Relaxed point defects in MgHf4MoN6 (C2/m)

Each is one defect in a periodic cell, named by the atoms that it adds and removes. Nearby atoms may have rearranged, and its site needn't be the most stable one. Unless it was free, the lattice is the bulk crystal's, which may come from another functional.

One interstitial H atom (HHf16Mg4Mo4N24), relaxed in r2SCAN with the lattice free:
49
Lattice="4.4887 -4.7417 -5.1588 8.9773 0 -10.3176 2.0104 9.4834 10.3326" pbc="T T T"
Hf 12.613 -3.197 -12.921
N 10.835 -3.101 -11.605
N 13.582 -1.644 -11.602
Hf 8.998 -3.224 -10.335
Hf 11.735 -1.519 -10.334
N 9.89 -1.633 -9.077
N 12.766 -0.002 -9.104
Hf 8.124 -1.548 -7.762
Mo 10.864 -0.002 -7.759
Hf 13.615 1.533 -7.749
N 8.954 -0.002 -6.455
N 14.568 3.123 -6.469
N 6.347 -1.644 -6.446
N 11.832 1.637 -6.435
Hf 4.509 -1.521 -5.176
Mg 7.213 -0.002 -5.217
Hf 10.005 1.518 -5.171
Hf 12.733 3.195 -5.141
H 9.034 -0.002 -4.321
N 5.539 -0.002 -3.946
N 8.116 1.74 -3.865
N 10.901 3.101 -3.912
N 13.761 4.74 -3.944
Mo 3.637 -0.002 -2.627
Hf 6.362 1.564 -2.601
Hf 9.126 3.206 -2.59
Mo 11.869 4.74 -2.599
N 1.745 -0.002 -1.264
N 4.604 1.641 -1.284
N 7.344 3.102 -1.276
N 9.983 4.74 -1.24
Mg 5.513 -0.002 -0.028
Hf 2.757 1.516 -0.016
Hf 5.516 3.221 -0.012
Mg 8.271 4.74 -0.015
N 0.913 1.63 1.241
N 6.635 4.74 1.246
N 3.627 2.999 1.294
N 9.169 6.388 1.252
Mo 4.665 4.74 2.478
Hf 1.873 3.174 2.558
Hf 7.401 6.294 2.57
N 5.591 6.358 3.849
N 2.801 4.74 3.881
Mg 6.51 4.74 5.143
Hf 3.755 6.285 5.176
N 1.924 6.379 6.406
N 4.68 7.834 6.411
Hf 2.913 7.928 7.729
